YScGa (Pnma)

The starting structure is a guess, made by putting other elements into another crystal's structure, and relaxing or resizing it with learned potentials.

Our DFT code relaxed the cell in r2SCAN, with our DFT code's soft PAW datasets, plane waves to 500 eV, Gaussian smearing of 0.1 eV. That geometry also served for the hybrid HSE06 (our DFT code). A copy was also relaxed with PBEsol (our DFT code) and the machine-learned potential PET-MAD-S 1.6.

Computing times, on virtual CPUs of a shared AMD EPYC server
Method | k-points | One run
r2SCAN (our DFT code) | 4×7×4 | 91 s on 1 CPU
r2SCAN (VASP) | 4×7×4 | not given
PBEsol (our DFT code) | 4×7×4 | 52 s on 1 CPU
r2SCAN-L (VASP) | 4×7×4 | not given
r2SCAN+SOC (our DFT code) | 4×7×4 | 87 s on 2 CPUs
HSE06 (our DFT code) | 4×7×4 | 58 s on 6 CPUs
PET-MAD-S 1.6 | n/a | under 1 s on 1 CPU
One run is the wall time to compute the 12-atom cell from scratch, at fixed geometry with those k-points, plus any analysis of its bands, orbitals and charges, which differs between methods.

HSE06 tends to make a metal's bands too wide and its moments too large, so a GGA is often nearer to measurement. The density of states is a broadened average over interpolated bands, and can be 20% or more from the value at the Fermi level itself.

Orthorhombic, Pnma (No. 62), with a = 7.655 Å, b = 4.528 Å, c = 8.218 Å
Sc 4c (0.147, 1/4, 0.424)
Ga 4c (0.280, 1/4, 0.106)
Y 4c (0.017, 1/4, 0.829)

Property | r2SCAN | HSE06 | PBEsol | PET-MAD-S 1.6
Formation energy (eV/atom) | −0.563 | n/a | −0.505 | −0.615
Volume per atom (Å³) | 23.74 | n/a | 22.93 | 24.08
Bulk modulus (GPa) | n/a | n/a | 67 | 68
Density of states within 0.4 eV of E_F (states/eV per atom) | 0.90 | 0.70 | 1.02 | n/a
Shear modulus (GPa) | n/a | n/a | 29 | 34
Debye temperature from elasticity (K) | n/a | n/a | 286 | 311
Highest phonon at Γ (cm⁻¹) | n/a | n/a | 240 | 230

It has no band gap in r2SCAN, and the states at the Fermi level are mainly Y d and Sc d. It has none in HSE06 either.

At 0 K, PBEsol finds no imaginary vibration at the zone centre.